Relaxed point defects in ZnBeGe2N4 (I-4)

Each is one defect in a periodic cell, named by the atoms that it adds and removes. Nearby atoms may have rearranged, and its site needn't be the most stable one. Unless it was free, the lattice is the bulk crystal's, which may come from another functional.

Nb in place of one Ge atom (Be10Ge19N40NbZn10, charge +1), loosely relaxed in r2SCAN:
80
Lattice="4.3516 0 8.6477 -8.7032 4.3516 0 -4.3516 -8.7032 0" pbc="T T T"
Ge -6.475 -6.509 0.041
Zn -8.694 -4.329 0.03
Zn -4.342 -4.344 0.005
Ge -10.885 -2.168 0.001
Zn -4.367 -0.02 0.023
Zn 0 -0.001 0
Ge -6.58 2.162 0.041
N -5.436 -7.525 1.186
N -7.596 -5.536 1.165
N -3.249 -5.535 1.169
N -9.816 -3.164 1.163
N -5.459 -3.165 1.157
N -1.103 -3.173 1.156
N -7.601 -1.186 1.161
N -3.24 -1.181 1.152
N -5.463 1.182 1.162
N -7.623 3.171 1.185
Be -4.357 -2.164 2.15
Be -4.343 -6.522 2.168
Ge -10.879 -4.352 2.161
Ge -6.531 -4.338 2.16
Ge -2.175 -4.348 2.153
Be -8.705 -2.169 2.161
Be -0.012 -2.191 2.161
Ge -6.535 -0.007 2.166
Ge -2.177 -0.005 2.159
Be -4.359 2.178 2.163
N -3.353 -3.256 3.135
N -1.003 -1.092 3.145
N -3.357 -7.632 3.164
N -5.347 -5.413 3.159
N -7.713 -3.274 3.158
N -9.701 -1.062 3.161
N -5.347 -1.073 3.156
N -7.709 1.073 3.158
N -3.36 1.066 3.155
N -5.346 3.282 3.16
Zn -6.55 -6.514 4.291
Zn -2.149 -6.541 4.3
Ge -8.702 -4.35 4.318
Ge -4.364 -4.298 4.279
Zn -6.534 -2.168 4.321
Zn -2.177 -2.176 4.327
Ge -8.7 0.006 4.322
Ge -4.356 -0.006 4.319
Ge 0.014 -0.049 4.282
Zn -6.519 2.168 4.321
N -3.244 -5.281 5.434
N -1.11 0.926 5.431
N -7.631 -5.345 5.484
N -9.772 -3.362 5.49
N -5.431 -3.363 5.485
N -1.058 -3.346 5.485
N -7.635 -0.989 5.483
N -3.298 -1.008 5.483
N 1.079 -0.991 5.486
N -5.421 0.986 5.483
Nb -4.359 -6.524 6.485
Ge -0.003 -6.515 6.48
Be -6.578 -4.309 6.481
Be -2.136 -4.304 6.495
Ge -4.366 -2.177 6.488
Ge 0.008 -2.173 6.488
Be -6.531 0.002 6.484
Be -2.222 -0.044 6.489
Be 2.22 -0.038 6.476
Ge -4.351 2.166 6.477
N -5.606 -5.413 7.539
N -1.183 -5.444 7.483
N -7.539 -3.23 7.489
N -3.174 -3.247 7.483
N 1.183 -3.244 7.485
N -5.54 -1.104 7.483
N -1.185 -1.101 7.478
N 3.185 -1.115 7.483
N -3.17 1.098 7.482
N 1.248 1.079 7.534
Ge -2.178 -2.173 8.647
Ge 2.183 -2.18 8.643
Zn -4.358 -0.009 8.647

Nb in place of one Ge atom (Be10Ge19N40NbZn10, charge -1, atomic moments summing to 1.7 μB), loosely relaxed in r2SCAN:
80
Lattice="4.3516 0 8.6477 -8.7032 4.3516 0 -4.3516 -8.7032 0" pbc="T T T"
Ge -6.483 -6.551 0.037
Zn -4.348 -4.346 0.004
Ge -10.896 -2.181 0.007
Zn -4.344 0.014 0.004
Zn -0.001 -0.006 0.01
N -5.47 1.196 1.145
N -5.411 -7.515 1.219
N -7.592 -5.541 1.162
N -3.252 -5.533 1.176
N -9.82 -3.161 1.177
N -5.463 -3.168 1.159
N -1.103 -3.182 1.154
N -7.598 -1.183 1.162
N -3.239 -1.184 1.156
N -7.63 3.156 1.195
Be -4.35 -2.164 2.141
Ge -6.53 0.011 2.15
Be -4.36 2.177 2.147
Be -4.34 -6.529 2.196
Ge -10.9 -4.354 2.164
Ge -6.53 -4.351 2.164
Ge -2.181 -4.341 2.163
Be -8.707 -2.168 2.158
Be -0.009 -2.182 2.16
Ge -2.166 -0.008 2.164
N -3.369 -3.24 3.117
N -9.687 -1.056 3.15
N -5.355 -1.07 3.145
N -0.994 -1.107 3.137
N -3.372 1.065 3.14
N -3.362 -7.635 3.183
N -5.342 -5.408 3.174
N -7.715 -3.274 3.152
N -7.706 1.074 3.158
N -5.349 3.284 3.152
Zn -2.18 -6.506 4.315
Ge -8.708 -4.349 4.316
Ge -4.332 -4.308 4.307
Ge -0.003 -4.337 4.323
Zn -6.537 -2.169 4.318
Zn -2.179 -2.175 4.321
Ge -4.351 -0.012 4.313
Ge -0.037 -0.016 4.326
Zn -6.524 2.181 4.322
Zn -2.173 2.164 4.322
N -3.152 -5.18 5.398
N -1.212 0.863 5.424
N -7.645 -5.348 5.471
N -9.773 -3.352 5.476
N -5.451 -3.362 5.478
N -1.038 -3.317 5.49
N -7.641 -0.985 5.483
N -3.322 -1.035 5.483
N 1.09 -0.979 5.487
N -5.423 0.979 5.477
Nb -4.27 -6.556 6.476
Ge -0.026 -6.505 6.484
Be -6.577 -4.339 6.503
Be -2.159 -4.286 6.463
Ge -4.385 -2.196 6.489
Ge 0.022 -2.15 6.492
Be -6.533 0.001 6.484
Be -2.213 -0.034 6.46
Be 2.231 -0.03 6.509
Ge -4.33 2.148 6.474
N -1.195 -5.434 7.493
N -5.667 -5.35 7.529
N -7.566 -3.217 7.488
N -3.183 -3.239 7.493
N 1.189 -3.242 7.489
N -5.553 -1.109 7.489
N -1.18 -1.105 7.491
N -3.171 1.076 7.484
N -5.49 3.211 7.481
N 1.355 0.971 7.581
Zn -4.378 -4.369 8.642
Ge -2.181 -2.175 8.645
Ge 2.19 -2.173 8.646
Zn -4.356 -0.01 8.642
Ge -2.203 2.205 8.635

Nb in place of one Ge atom (Be10Ge19N40NbZn10, charge -3), loosely relaxed in r2SCAN:
80
Lattice="4.3516 0 8.6477 -8.7032 4.3516 0 -4.3516 -8.7032 0" pbc="T T T"
Zn -8.759 -4.339 0.019
Ge -10.884 -2.211 0.038
Zn -8.647 4.325 0.061
N -5.447 -7.498 1.144
N -7.597 -5.528 1.119
N -3.272 -5.476 1.086
N -1.115 -3.238 1.129
N -5.483 -3.145 1.141
N -3.245 -1.212 1.13
N -5.415 1.132 1.124
N -7.575 3.022 1.069
N -9.846 -3.197 1.22
N -7.608 -1.188 1.174
Be -4.485 -6.311 2.124
Ge -6.634 -4.264 2.134
Be -4.345 -2.185 2.148
Ge -6.506 -0.004 2.149
Be -8.685 2.128 2.072
Be -4.274 2.115 2.138
Ge -2.201 -4.372 2.156
Be -8.767 -2.177 2.182
Ge -2.12 -0.044 2.157
Ge -10.938 -4.496 2.311
N -0.954 -1.169 3.004
N -5.516 -5.275 3.14
N -3.314 1.018 3.138
N -5.169 3.113 3.132
N -3.364 -3.298 3.161
N -7.783 -3.222 3.173
N -5.335 -1.089 3.154
N -9.683 -1.033 3.167
N -7.669 1.067 3.152
N -3.66 -6.822 3.375
Nb 0.301 0.214 4.052
Ge -8.721 -4.401 4.303
Ge -4.357 -4.406 4.31
Zn -6.528 -2.187 4.319
Zn -2.115 -2.139 4.265
Ge -8.681 0.027 4.321
Ge -4.326 -0.012 4.311
Zn -2.11 2.108 4.317
Zn -6.504 2.212 4.328
Zn -2.09 -6.486 4.39
N -7.622 -5.348 5.49
N -9.745 -3.374 5.512
N -5.429 -3.376 5.474
N -1.05 -3.333 5.48
N -7.624 -0.994 5.484
N -3.276 -1.037 5.46
N -5.404 0.963 5.486
N -3.28 -5.285 5.574
N 1.174 -0.995 5.572
N -1.135 0.984 5.589
Ge -4.379 -6.554 6.472
Be -6.528 -4.371 6.488
Be -2.186 -4.322 6.498
Ge -8.681 -2.185 6.499
Ge -4.359 -2.199 6.468
Ge 0.039 -2.126 6.464
Be -6.52 -0.012 6.489
Be -2.165 0 6.464
Be 2.209 -0.026 6.518
Ge -4.328 2.159 6.483
N -5.533 -5.444 7.487
N -1.17 -5.436 7.465
N -7.512 -3.26 7.496
N 1.196 -3.26 7.464
N -3.181 -3.238 7.5
N -5.542 -1.143 7.479
N -1.19 -1.108 7.476
N 3.22 -1.118 7.517
N -3.182 1.037 7.456
N 1.21 1.111 7.481
Ge -2.161 -6.518 8.624
Zn -0.017 -4.3 8.608
Ge 2.195 -2.203 8.634
Ge -2.189 -2.148 8.631
Zn -4.357 -0.034 8.629
Zn 0.038 -0.025 8.605
Ge -2.153 2.108 8.589

Nb in place of one Ge atom (Be10Ge19N40NbZn10, charge -2, atomic moments summing to 0.8 μB), loosely relaxed in r2SCAN:
80
Lattice="4.3516 0 8.6477 -8.7032 4.3516 0 -4.3516 -8.7032 0" pbc="T T T"
Zn -8.754 -4.335 0.032
Ge -10.891 -2.215 0.044
Zn -8.658 4.337 0.046
N -5.453 -7.494 1.139
N -7.588 -5.525 1.126
N -3.273 -5.48 1.1
N -5.474 -3.151 1.14
N -1.114 -3.224 1.132
N -3.258 -1.207 1.111
N -5.421 1.147 1.132
N -7.58 3.055 1.078
N -9.87 -3.218 1.238
N -7.607 -1.192 1.173
Be -4.464 -6.331 2.124
Ge -6.606 -4.279 2.137
Be -4.351 -2.179 2.141
Ge -6.51 -0.003 2.146
Ge -2.158 -0.035 2.113
Be -8.693 2.14 2.077
Be -4.265 2.125 2.147
Ge -2.198 -4.362 2.153
Be -8.766 -2.185 2.183
Ge -10.92 -4.55 2.32
N -0.987 -1.137 2.997
N -3.304 1.023 3.141
N -7.675 1.075 3.147
N -5.48 -5.296 3.151
N -3.363 -3.282 3.156
N -7.763 -3.231 3.168
N -5.333 -1.079 3.15
N -9.69 -1.037 3.164
N -5.148 3.121 3.155
N -3.635 -6.957 3.338
Nb 0.254 0.13 4.081
Ge -8.68 -4.4 4.314
Ge -4.365 -4.365 4.315
Zn -6.526 -2.174 4.316
Zn -2.127 -2.137 4.271
Ge -8.683 0.029 4.314
Ge -4.323 -0.01 4.311
Zn -2.117 2.124 4.331
Zn -6.497 2.201 4.332
Zn -2.119 -6.459 4.389
N -7.606 -5.354 5.503
N -3.291 -5.281 5.547
N -9.753 -3.377 5.478
N -5.433 -3.359 5.482
N -1.051 -3.328 5.473
N -7.626 -0.989 5.477
N -3.274 -1.027 5.467
N -5.399 0.963 5.489
N 1.176 -1.004 5.585
N -1.113 0.977 5.584
Ge -4.372 -6.538 6.472
Be -6.524 -4.364 6.495
Be -2.189 -4.319 6.486
Ge -8.686 -2.182 6.479
Ge -4.359 -2.187 6.479
Ge 0.035 -2.141 6.473
Be -6.521 -0.014 6.489
Be -2.161 -0.002 6.472
Be 2.214 -0.024 6.518
Ge -4.327 2.157 6.489
N -1.173 -5.44 7.449
N -5.526 -5.441 7.491
N -7.523 -3.253 7.488
N 1.194 -3.261 7.465
N -3.183 -3.24 7.501
N -5.545 -1.142 7.493
N -1.186 -1.113 7.474
N 3.22 -1.116 7.514
N -3.177 1.047 7.47
N 1.208 1.119 7.473
Ge -2.163 -6.508 8.618
Zn -0.017 -4.315 8.605
Ge -2.186 -2.154 8.634
Ge 2.192 -2.201 8.627
Zn -4.357 -0.033 8.635
Zn 0.023 -0.009 8.595
Ge -2.152 2.125 8.597

Nb in place of one Ge atom (Be10Ge19N40NbZn10, atomic moments summing to 0.9 μB), relaxed in r2SCAN:
80
Lattice="4.3516 0 8.6477 -8.7032 4.3516 0 -4.3516 -8.7032 0" pbc="T T T"
Ge -6.493 -6.54 0.018
Zn -8.715 -4.35 0.014
Zn -4.344 -4.345 0.004
Ge -10.893 -2.174 0.003
Ge -6.529 -2.176 0.005
Zn -0.002 0 0
Ge -6.561 2.196 0.019
N -5.459 1.192 1.148
N -5.431 -7.519 1.191
N -7.595 -5.545 1.156
N -3.25 -5.534 1.174
N -9.82 -3.162 1.169
N -5.457 -3.171 1.162
N -1.104 -3.178 1.157
N -7.599 -1.183 1.164
N -3.24 -1.181 1.151
N -7.629 3.168 1.19
Be -4.353 -2.167 2.148
Be -4.346 -6.525 2.179
Ge -6.527 -4.354 2.16
Ge -10.891 -4.347 2.166
Ge -2.178 -4.345 2.162
Be -8.707 -2.169 2.161
Be -0.012 -2.186 2.16
Ge -6.528 0.005 2.154
Ge -2.173 -0.005 2.158
Be -4.357 2.176 2.153
N -7.71 -3.279 3.149
N -3.361 -3.253 3.135
N -5.349 -1.069 3.149
N -1 -1.097 3.142
N -3.364 -7.629 3.179
N -5.342 -5.42 3.171
N -9.697 -1.063 3.162
N -7.706 1.074 3.155
N -3.364 1.066 3.151
N -5.348 3.282 3.151
Zn -2.177 -6.517 4.325
Ge -8.702 -4.352 4.311
Ge -4.339 -4.319 4.304
Ge 0.001 -4.34 4.322
Zn -6.534 -2.17 4.314
Zn -2.178 -2.176 4.327
Ge -4.352 -0.011 4.318
Ge -0.017 -0.032 4.306
Zn -6.519 2.173 4.32
Zn -2.175 2.162 4.315
N -7.637 -5.349 5.471
N -3.193 -5.227 5.458
N -9.764 -3.357 5.474
N -5.439 -3.363 5.477
N -1.046 -3.331 5.49
N -7.635 -0.987 5.479
N -3.31 -1.023 5.488
N 1.085 -0.988 5.478
N -1.163 0.873 5.456
N -5.42 0.983 5.481
Nb -4.361 -6.524 6.487
Ge -0.015 -6.507 6.479
Be -6.586 -4.316 6.485
Be -2.149 -4.296 6.486
Ge -4.377 -2.189 6.49
Ge 0.018 -2.16 6.49
Be -2.212 -0.052 6.484
Be -6.531 0.001 6.483
Be 2.229 -0.027 6.483
Ge -4.339 2.158 6.476
N -5.655 -5.357 7.517
N -1.185 -5.438 7.491
N -7.554 -3.22 7.484
N -3.179 -3.241 7.496
N 1.189 -3.244 7.486
N -5.546 -1.106 7.487
N -1.18 -1.108 7.493
N 3.199 -1.127 7.477
N 1.304 1.024 7.509
N -3.165 1.095 7.491
Ge 2.188 -2.176 8.643
Zn -4.354 -0.007 8.645
Zn 0.01 0.009 8.646
